Relaxed crystal structures

Zr6AlN (R-3), relaxed in r2SCAN:
{"group": "R-3", "cell": {"a": 8.496, "c": 7.683}, "sites": [["Zr", "18f", 0.0769, 0.2494, 0.6607], ["Al", "3a", 0, 0, 0], ["N", "3b", 0, 0, 0.5]]}
